Relaxed structures from a DFT study of Bi on Si's site at the antiphase boundary on (110) in SiC (F-43m)

They can include metastable forms and reference structures, such as a clean host or a free molecule. Learned potentials proposed many of the starting structures, and made any amorphous part.

A guest at one site (BiC176Si175, charge +1), relaxed in r2SCAN:
352
Lattice="6.1609 -8.7129 0 6.1609 8.7129 0 0 0 34.0665" pbc="T T T"
Si 7.701 -6.33 0.58
Si 1.54 -1.982 0.644
Si 4.623 -1.975 0.634
Si 10.78 -1.975 0.634
C 3.091 -0.903 0.634
C 6.151 7.809 0.634
Si 4.616 -6.33 0.655
C 6.162 -5.24 0.673
Si 7.701 -1.97 0.653
C 6.161 -0.883 0.668
C 9.241 -0.883 0.668
Si 4.625 2.383 0.655
Si 7.701 2.383 0.66
C 3.08 3.473 0.673
C 6.161 3.475 0.672
C 9.241 3.475 0.672
C 1.54 1.145 1.985
Si 6.123 -8.558 2.171
Si 3.072 -4.142 2.21
Si 6.126 -4.098 2.181
Si 9.277 -4.098 2.181
C 7.701 -3.06 2.203
C 4.599 -3.031 2.186
Si 3.118 0.155 2.171
Si 6.166 0.204 2.213
Si 9.236 0.204 2.213
C 4.619 1.298 2.202
C 7.701 1.297 2.202
C 10.783 1.298 2.202
Si 6.17 4.571 2.21
C 4.643 5.682 2.186
C 7.701 5.664 2.197
Si 4.551 -6.329 3.739
Bi 7.701 -6.341 3.732
Si 1.54 -1.97 3.738
Si 4.617 -1.961 3.737
Si 7.701 -1.968 3.739
Si 10.785 -1.961 3.737
Si 4.69 2.384 3.739
Si 7.701 2.386 3.738
C 5.962 -5.096 3.78
C 3.075 -0.871 3.773
C 6.161 -0.882 3.774
C 9.241 -0.882 3.774
C 6.189 3.484 3.774
C 9.214 3.484 3.774
C 3.279 3.617 3.78
C 6.166 7.842 3.773
Si 3.071 -4.137 5.338
C 7.701 -3.062 5.257
C 4.596 -3.029 5.27
Si 6.166 0.21 5.334
Si 9.237 0.21 5.334
C 4.618 1.297 5.257
C 7.701 1.296 5.255
C 10.784 1.297 5.257
Si 6.17 4.576 5.338
C 4.646 5.684 5.27
C 7.701 5.663 5.259
Si 6.123 -8.553 5.379
Si 6.124 -4.09 5.372
Si 9.278 -4.09 5.372
Si 3.119 0.16 5.379
C 1.54 1.155 5.489
Si 4.616 -6.337 6.793
Si 1.54 -1.992 6.803
Si 4.627 -1.985 6.814
Si 7.701 -1.977 6.795
Si 10.775 -1.985 6.814
Si 4.625 2.376 6.793
Si 7.701 2.375 6.788
Si 7.701 -6.322 6.882
C 6.155 -5.236 6.919
C 6.161 -0.884 6.916
C 9.241 -0.884 6.916
C 3.087 3.477 6.919
C 6.162 3.472 6.914
C 9.24 3.472 6.914
C 3.092 -0.912 6.953
C 6.149 7.801 6.952
C 6.165 -4.558 8.416
C 3.081 -0.198 8.418
C 6.161 -0.198 8.404
C 9.241 -0.198 8.404
C 3.077 4.155 8.416
C 6.159 4.155 8.404
C 9.243 4.155 8.404
C 6.16 8.515 8.417
Si 7.701 -3.46 8.547
Si 4.621 0.894 8.544
Si 7.701 0.896 8.538
Si 10.781 0.894 8.544
Si 7.701 5.244 8.545
Si 4.625 -3.47 8.55
Si 1.54 0.888 8.585
Si 4.617 5.243 8.55
Si 6.162 -5.66 10.002
Si 3.081 -1.301 10.001
Si 6.161 -1.298 9.992
Si 9.242 -1.298 9.992
Si 3.08 3.053 10.002
Si 6.161 3.056 9.991
Si 9.242 3.056 9.991
Si 6.161 7.412 10.001
C 4.621 -2.381 10.062
C 7.701 -2.379 10.061
C 1.54 1.972 10.09
C 4.621 1.974 10.061
C 7.701 1.975 10.058
C 10.782 1.974 10.061
C 4.62 6.331 10.062
C 7.701 6.33 10.061
C 6.161 -4.559 11.54
C 3.081 -0.205 11.544
C 6.161 -0.203 11.537
C 9.241 -0.203 11.537
C 3.081 4.154 11.54
C 6.161 4.153 11.536
C 9.242 4.153 11.536
C 6.161 8.508 11.544
Si 4.62 -3.474 11.581
Si 7.701 -3.473 11.58
Si 1.54 0.879 11.597
Si 4.621 0.882 11.58
Si 7.701 0.883 11.577
Si 10.782 0.882 11.58
Si 4.621 5.239 11.581
Si 7.701 5.238 11.579
Si 6.161 -5.654 13.097
C 4.621 -2.385 13.107
C 7.701 -2.384 13.105
Si 3.081 -1.299 13.098
Si 6.161 -1.297 13.093
Si 9.241 -1.297 13.093
C 1.54 1.972 13.115
C 4.621 1.972 13.105
C 7.701 1.972 13.104
C 10.782 1.972 13.105
Si 3.08 3.059 13.097
Si 6.161 3.059 13.093
Si 9.242 3.059 13.093
C 4.62 6.328 13.107
C 7.701 6.327 13.106
Si 6.161 7.414 13.098
C 6.161 -4.562 14.633
Si 4.621 -3.474 14.643
Si 7.701 -3.473 14.642
C 3.081 -0.206 14.634
C 6.161 -0.205 14.63
C 9.242 -0.206 14.63
Si 1.54 0.883 14.648
Si 4.621 0.883 14.642
Si 7.701 0.883 14.641
Si 10.782 0.883 14.642
C 3.08 4.151 14.633
C 6.161 4.15 14.631
C 9.242 4.15 14.631
Si 4.621 5.239 14.643
Si 7.701 5.239 14.642
C 6.161 8.507 14.634
Si 6.161 -5.653 16.178
C 4.621 -2.385 16.174
C 7.701 -2.384 16.173
Si 3.081 -1.297 16.178
Si 6.161 -1.297 16.176
Si 9.242 -1.297 16.176
C 1.54 1.972 16.177
C 4.621 1.972 16.174
C 7.701 1.972 16.173
C 10.782 1.972 16.174
Si 3.08 3.06 16.178
Si 6.161 3.059 16.176
Si 9.242 3.059 16.176
C 4.621 6.328 16.174
C 7.701 6.328 16.174
Si 6.161 7.416 16.178
C 6.161 -4.562 17.716
Si 4.621 -3.474 17.711
Si 7.701 -3.474 17.711
C 3.081 -0.206 17.717
C 6.161 -0.206 17.715
C 9.242 -0.206 17.715
Si 1.54 0.882 17.713
Si 4.621 0.883 17.711
Si 7.701 0.883 17.71
Si 10.782 0.883 17.711
C 3.081 4.151 17.716
C 6.161 4.15 17.715
C 9.242 4.15 17.715
Si 4.621 5.239 17.711
Si 7.701 5.239 17.711
C 6.161 8.507 17.717
C 4.621 -2.385 19.241
C 7.701 -2.385 19.241
C 1.54 1.972 19.242
C 4.621 1.971 19.241
C 7.701 1.971 19.241
C 10.782 1.971 19.241
C 4.621 6.328 19.241
C 7.701 6.328 19.241
Si 6.161 -5.655 19.259
Si 3.081 -1.298 19.259
Si 6.161 -1.298 19.259
Si 9.242 -1.298 19.259
Si 3.08 3.058 19.259
Si 6.161 3.058 19.259
Si 9.242 3.058 19.259
Si 6.161 7.414 19.259
C 6.161 -4.561 20.808
Si 4.621 -3.475 20.772
Si 7.701 -3.475 20.772
C 3.08 -0.205 20.808
C 6.161 -0.204 20.808
C 9.242 -0.204 20.808
Si 1.54 0.881 20.772
Si 4.621 0.881 20.772
Si 7.701 0.882 20.772
Si 10.782 0.881 20.772
C 3.081 4.152 20.808
C 6.161 4.152 20.808
C 9.242 4.152 20.808
Si 4.621 5.238 20.772
Si 7.701 5.238 20.772
C 6.161 8.508 20.808
C 4.621 -2.383 22.284
C 7.701 -2.382 22.284
C 1.54 1.974 22.283
C 4.621 1.974 22.284
C 7.701 1.974 22.284
C 10.782 1.974 22.284
C 4.621 6.33 22.284
C 7.701 6.33 22.284
Si 6.161 -5.658 22.357
Si 3.08 -1.302 22.357
Si 6.161 -1.302 22.357
Si 9.242 -1.302 22.357
Si 3.08 3.055 22.357
Si 6.161 3.055 22.357
Si 9.242 3.055 22.357
Si 6.161 7.411 22.357
Si 4.621 -3.465 23.804
Si 7.701 -3.465 23.804
Si 1.54 0.891 23.803
Si 4.621 0.891 23.804
Si 7.701 0.891 23.805
Si 10.782 0.891 23.804
Si 4.621 5.247 23.804
Si 7.701 5.247 23.804
C 6.161 -4.558 23.936
C 3.08 -0.202 23.936
C 6.161 -0.201 23.937
C 9.242 -0.201 23.937
C 3.08 4.155 23.936
C 6.161 4.155 23.937
C 9.242 4.155 23.937
C 6.161 8.511 23.936
C 6.161 -5.246 25.42
C 3.081 -0.89 25.419
C 6.161 -0.889 25.421
C 9.241 -0.889 25.421
C 3.08 3.467 25.42
C 6.161 3.467 25.421
C 9.242 3.467 25.421
C 6.161 7.823 25.419
Si 4.621 -6.339 25.548
Si 7.701 -6.339 25.544
Si 1.54 -1.983 25.547
Si 4.621 -1.983 25.547
Si 7.701 -1.982 25.548
Si 10.781 -1.983 25.547
Si 4.621 2.374 25.548
Si 7.701 2.373 25.549
Si 6.161 -8.503 26.992
Si 3.081 -4.146 26.995
Si 6.161 -4.145 26.994
Si 9.241 -4.145 26.994
Si 3.081 0.21 26.992
Si 6.161 0.211 26.996
Si 9.241 0.211 26.996
Si 6.161 4.566 26.995
C 4.621 -3.066 27.073
C 7.701 -3.065 27.074
C 1.54 1.291 27.067
C 4.621 1.291 27.074
C 7.701 1.291 27.075
C 10.782 1.291 27.074
C 4.621 5.647 27.073
C 7.701 5.647 27.073
C 6.161 -5.243 28.548
C 3.081 -0.888 28.546
C 3.08 3.47 28.548
C 6.161 7.825 28.546
Si 4.621 -6.329 28.581
Si 7.701 -6.33 28.572
Si 1.54 -1.974 28.579
Si 4.621 -1.973 28.579
Si 7.701 -1.972 28.581
Si 10.781 -1.973 28.579
C 6.161 -0.886 28.551
C 9.242 -0.886 28.551
Si 4.621 2.384 28.581
Si 7.701 2.383 28.582
C 6.161 3.469 28.55
C 9.242 3.469 28.55
Si 6.16 -8.508 30.088
Si 3.081 -4.151 30.095
Si 6.161 -4.149 30.092
Si 9.242 -4.149 30.092
C 4.621 -3.063 30.115
C 7.701 -3.062 30.119
Si 3.081 0.205 30.088
Si 6.161 0.207 30.096
Si 9.241 0.207 30.096
C 1.54 1.291 30.101
C 4.62 1.293 30.118
C 7.701 1.294 30.12
C 10.782 1.293 30.118
Si 6.161 4.562 30.095
C 4.62 5.65 30.115
C 7.701 5.649 30.116
Si 4.62 -6.33 31.644
Si 7.701 -6.331 31.617
C 6.162 -5.243 31.64
Si 1.54 -1.977 31.641
Si 4.623 -1.976 31.641
Si 7.701 -1.973 31.646
Si 10.78 -1.976 31.641
C 3.082 -0.888 31.636
C 6.161 -0.884 31.647
C 9.242 -0.884 31.647
Si 4.621 2.382 31.644
Si 7.701 2.382 31.647
C 3.079 3.47 31.64
C 6.161 3.47 31.645
C 9.242 3.47 31.645
C 6.16 7.824 31.636
C 1.54 1.292 33.143
Si 6.158 -8.508 33.164
Si 3.081 -4.154 33.181
Si 6.163 -4.152 33.174
Si 9.239 -4.152 33.174
C 4.625 -3.07 33.181
C 7.701 -3.062 33.19
Si 3.084 0.204 33.164
Si 6.163 0.208 33.183
Si 9.24 0.208 33.183
C 4.621 1.296 33.19
C 7.701 1.297 33.192
C 10.782 1.296 33.19
Si 6.16 4.559 33.181
C 4.616 5.643 33.181
C 7.701 5.645 33.184

A guest at one site (BiC176Si175, charge +1), relaxed in r2SCAN:
352
Lattice="6.1609 -8.7129 0 6.1609 8.7129 0 0 0 34.0665" pbc="T T T"
C 6.16 7.694 0.468
Si 4.585 -6.276 0.626
Si 7.736 -6.276 0.626
Si 1.576 -2.02 0.625
Si 10.745 -2.02 0.625
C 6.16 -5.237 0.674
Si 4.625 -1.976 0.663
Si 7.696 -1.976 0.663
C 3.079 -0.88 0.675
C 6.16 -0.881 0.675
C 9.242 -0.88 0.675
Si 4.629 2.392 0.66
Si 7.691 2.392 0.66
C 3.103 3.505 0.658
C 6.16 3.486 0.671
C 9.218 3.505 0.658
Bi 6.16 -8.511 2.233
Si 3.077 -4.139 2.222
Si 6.16 -4.144 2.221
Si 9.244 -4.139 2.222
C 4.62 -3.058 2.205
C 7.701 -3.058 2.205
Si 3.15 0.209 2.222
Si 6.16 0.209 2.222
Si 9.171 0.209 2.222
C 4.649 1.31 2.206
C 7.672 1.309 2.206
C 1.741 1.444 2.204
C 10.58 1.444 2.204
Si 6.16 4.566 2.223
C 4.625 5.666 2.207
C 7.695 5.666 2.207
Si 4.625 -1.976 3.747
Si 7.696 -1.976 3.747
Si 4.584 -6.274 3.782
Si 7.737 -6.274 3.783
C 6.16 -5.238 3.777
Si 1.578 -2.023 3.79
Si 10.743 -2.023 3.79
C 3.079 -0.882 3.778
C 6.161 -0.883 3.778
C 9.242 -0.882 3.778
Si 4.629 2.392 3.75
Si 7.692 2.392 3.75
C 3.103 3.503 3.795
C 6.16 3.484 3.782
C 9.218 3.503 3.795
C 6.161 7.682 3.999
Si 6.161 -4.139 5.345
C 4.62 -3.062 5.262
C 7.701 -3.062 5.262
Si 3.084 0.213 5.342
Si 6.161 0.212 5.338
Si 9.237 0.213 5.342
C 1.538 1.294 5.256
C 4.621 1.296 5.257
C 7.7 1.296 5.257
C 10.783 1.294 5.256
C 4.61 5.628 5.298
C 7.711 5.628 5.299
Si 6.161 -8.498 5.421
Si 3.083 -4.148 5.365
Si 9.238 -4.148 5.365
Si 6.161 4.558 5.354
Si 4.625 -6.343 6.801
Si 7.697 -6.343 6.802
Si 1.544 -1.981 6.813
Si 4.622 -1.981 6.794
Si 7.699 -1.981 6.794
Si 10.778 -1.981 6.813
Si 4.62 2.369 6.795
Si 7.702 2.369 6.795
C 6.161 -5.244 6.916
C 3.081 -0.885 6.918
C 6.161 -0.886 6.916
C 9.24 -0.885 6.918
C 3.075 3.459 6.928
C 6.161 3.461 6.923
C 9.246 3.459 6.928
C 6.161 7.829 6.965
C 6.161 -4.557 8.404
C 3.079 -0.2 8.406
C 6.161 -0.201 8.404
C 9.242 -0.2 8.406
C 3.079 4.153 8.409
C 6.161 4.154 8.406
C 9.243 4.153 8.409
C 6.161 8.508 8.438
Si 4.62 -3.465 8.54
Si 7.701 -3.465 8.541
Si 4.62 0.89 8.542
Si 7.701 0.89 8.541
Si 4.62 5.245 8.549
Si 7.702 5.245 8.549
Si 1.538 0.888 8.551
Si 10.784 0.888 8.551
Si 6.161 -5.657 9.991
Si 3.08 -1.303 9.992
Si 6.161 -1.302 9.989
Si 9.242 -1.303 9.991
Si 3.081 3.055 9.994
Si 6.161 3.054 9.992
Si 9.241 3.055 9.994
Si 6.161 7.407 10.007
C 4.621 -2.383 10.058
C 7.701 -2.384 10.058
C 1.541 1.975 10.062
C 4.621 1.973 10.059
C 7.701 1.973 10.059
C 10.781 1.975 10.062
C 4.62 6.327 10.065
C 7.702 6.327 10.065
C 6.161 -4.561 11.535
C 3.08 -0.205 11.535
C 6.161 -0.205 11.534
C 9.242 -0.205 11.535
C 3.08 4.151 11.538
C 6.161 4.15 11.537
C 9.242 4.151 11.538
C 6.161 8.508 11.544
Si 4.621 -3.475 11.576
Si 7.701 -3.475 11.576
Si 1.54 0.881 11.579
Si 4.621 0.881 11.576
Si 7.701 0.881 11.576
Si 10.782 0.881 11.579
Si 4.62 5.236 11.58
Si 7.702 5.236 11.58
Si 6.161 -5.655 13.091
C 4.621 -2.386 13.103
C 7.702 -2.386 13.103
Si 3.08 -1.299 13.091
Si 6.161 -1.299 13.09
Si 9.242 -1.299 13.091
C 1.54 1.971 13.105
C 4.621 1.97 13.103
C 7.702 1.97 13.103
C 10.782 1.971 13.105
Si 3.081 3.057 13.092
Si 6.161 3.057 13.091
Si 9.242 3.057 13.092
C 4.621 6.327 13.106
C 7.701 6.327 13.106
Si 6.161 7.414 13.096
C 6.161 -4.563 14.629
Si 4.621 -3.474 14.639
Si 7.702 -3.475 14.639
C 3.081 -0.207 14.629
C 6.161 -0.207 14.628
C 9.242 -0.207 14.629
Si 1.54 0.882 14.64
Si 4.621 0.881 14.639
Si 7.702 0.882 14.639
Si 10.782 0.882 14.64
C 3.081 4.149 14.63
C 6.161 4.149 14.629
C 9.242 4.149 14.63
Si 4.621 5.238 14.64
Si 7.702 5.238 14.64
C 6.161 8.506 14.632
Si 6.161 -5.654 16.173
C 4.621 -2.386 16.171
C 7.702 -2.386 16.171
Si 3.081 -1.298 16.174
Si 6.161 -1.298 16.173
Si 9.242 -1.298 16.174
C 1.541 1.971 16.172
C 4.621 1.971 16.171
C 7.702 1.971 16.171
C 10.782 1.971 16.172
Si 3.081 3.058 16.174
Si 6.161 3.058 16.174
Si 9.242 3.058 16.174
C 4.621 6.327 16.172
C 7.702 6.327 16.172
Si 6.161 7.415 16.175
C 6.161 -4.563 17.714
Si 4.621 -3.474 17.708
Si 7.702 -3.474 17.708
C 3.081 -0.207 17.714
C 6.161 -0.207 17.713
C 9.242 -0.207 17.714
Si 1.541 0.882 17.708
Si 4.621 0.882 17.708
Si 7.702 0.882 17.708
Si 10.782 0.882 17.708
C 3.081 4.15 17.714
C 6.161 4.149 17.714
C 9.242 4.15 17.714
Si 4.621 5.238 17.708
Si 7.702 5.238 17.708
C 6.161 8.506 17.714
C 4.621 -2.385 19.239
C 7.702 -2.386 19.239
C 1.541 1.971 19.239
C 4.621 1.971 19.239
C 7.702 1.971 19.239
C 10.782 1.971 19.239
C 4.621 6.327 19.239
C 7.702 6.327 19.239
Si 6.161 -5.655 19.256
Si 3.081 -1.299 19.256
Si 6.161 -1.299 19.256
Si 9.242 -1.299 19.256
Si 3.081 3.058 19.256
Si 6.161 3.058 19.256
Si 9.242 3.058 19.256
Si 6.161 7.414 19.256
C 6.161 -4.561 20.806
Si 4.621 -3.475 20.769
Si 7.702 -3.475 20.77
C 3.081 -0.205 20.806
C 6.161 -0.205 20.806
C 9.242 -0.205 20.806
Si 1.541 0.881 20.769
Si 4.621 0.881 20.77
Si 7.702 0.881 20.77
Si 10.782 0.881 20.769
C 3.081 4.152 20.806
C 6.161 4.152 20.806
C 9.242 4.152 20.806
Si 4.621 5.238 20.769
Si 7.702 5.238 20.769
C 6.161 8.508 20.806
C 4.621 -2.382 22.282
C 7.702 -2.382 22.282
C 1.541 1.974 22.281
C 4.621 1.974 22.282
C 7.701 1.974 22.282
C 10.782 1.974 22.281
C 4.621 6.33 22.281
C 7.701 6.33 22.281
Si 6.161 -5.658 22.354
Si 3.081 -1.302 22.354
Si 6.161 -1.302 22.355
Si 9.242 -1.302 22.354
Si 3.081 3.055 22.354
Si 6.161 3.055 22.354
Si 9.242 3.055 22.354
Si 6.161 7.411 22.353
Si 4.621 -3.465 23.802
Si 7.701 -3.465 23.802
Si 1.54 0.891 23.801
Si 4.621 0.891 23.802
Si 7.701 0.891 23.802
Si 10.782 0.891 23.801
Si 4.621 5.248 23.801
Si 7.701 5.247 23.801
C 6.161 -4.557 23.935
C 3.08 -0.201 23.935
C 6.161 -0.201 23.935
C 9.242 -0.201 23.935
C 3.081 4.155 23.934
C 6.161 4.155 23.935
C 9.242 4.155 23.934
C 6.161 8.512 23.931
C 6.161 -5.244 25.42
C 3.08 -0.888 25.419
C 6.161 -0.888 25.42
C 9.241 -0.888 25.419
C 3.08 3.468 25.418
C 6.161 3.467 25.419
C 9.242 3.468 25.418
C 6.161 7.825 25.414
Si 4.621 -6.338 25.544
Si 7.701 -6.338 25.544
Si 1.54 -1.982 25.543
Si 4.621 -1.982 25.546
Si 7.701 -1.982 25.546
Si 10.782 -1.982 25.543
Si 4.621 2.374 25.546
Si 7.701 2.374 25.546
Si 6.161 -8.501 26.984
Si 3.081 -4.145 26.991
Si 6.161 -4.144 26.993
Si 9.241 -4.145 26.991
Si 3.08 0.212 26.993
Si 6.161 0.212 26.994
Si 9.241 0.212 26.993
Si 6.161 4.567 26.992
C 4.62 -3.064 27.074
C 7.701 -3.064 27.074
C 1.54 1.293 27.071
C 4.62 1.292 27.073
C 7.701 1.292 27.073
C 10.782 1.293 27.071
C 4.62 5.647 27.069
C 7.701 5.647 27.069
C 6.161 -5.24 28.55
C 3.08 -0.885 28.549
C 9.242 -0.885 28.549
C 3.08 3.471 28.547
C 6.161 3.47 28.548
C 9.241 3.471 28.547
C 6.161 7.825 28.533
Si 4.62 -6.326 28.576
Si 7.701 -6.326 28.576
Si 1.541 -1.973 28.573
Si 4.62 -1.971 28.58
Si 7.701 -1.971 28.58
Si 10.781 -1.973 28.573
C 6.161 -0.885 28.551
Si 4.62 2.384 28.579
Si 7.701 2.384 28.579
Si 6.161 -8.504 30.067
Si 3.082 -4.15 30.09
Si 6.161 -4.146 30.094
Si 9.239 -4.15 30.09
C 4.62 -3.06 30.119
C 7.701 -3.06 30.119
Si 3.08 0.209 30.093
Si 6.161 0.208 30.096
Si 9.241 0.209 30.093
C 1.539 1.295 30.113
C 4.62 1.295 30.118
C 7.701 1.295 30.118
C 10.782 1.295 30.113
Si 6.161 4.563 30.091
C 4.619 5.649 30.11
C 7.702 5.649 30.11
Si 4.622 -6.329 31.637
Si 7.699 -6.328 31.637
C 6.16 -5.239 31.645
Si 1.543 -1.973 31.629
Si 4.622 -1.97 31.647
Si 7.699 -1.97 31.647
Si 10.778 -1.972 31.629
C 3.08 -0.881 31.646
C 6.161 -0.88 31.648
C 9.241 -0.881 31.646
Si 4.62 2.381 31.645
Si 7.701 2.381 31.645
C 3.076 3.467 31.638
C 6.16 3.469 31.642
C 9.245 3.467 31.638
C 6.161 7.828 31.602
Si 6.161 -8.502 33.111
Si 3.081 -4.148 33.164
Si 6.16 -4.144 33.181
Si 9.24 -4.148 33.164
C 4.62 -3.058 33.191
C 7.701 -3.059 33.191
Si 3.084 0.208 33.185
Si 6.16 0.208 33.189
Si 9.237 0.208 33.185
C 1.539 1.298 33.193
C 4.621 1.299 33.195
C 7.7 1.299 33.195
C 10.781 1.298 33.193
Si 6.16 4.557 33.175
C 4.611 5.636 33.161
C 7.71 5.636 33.161
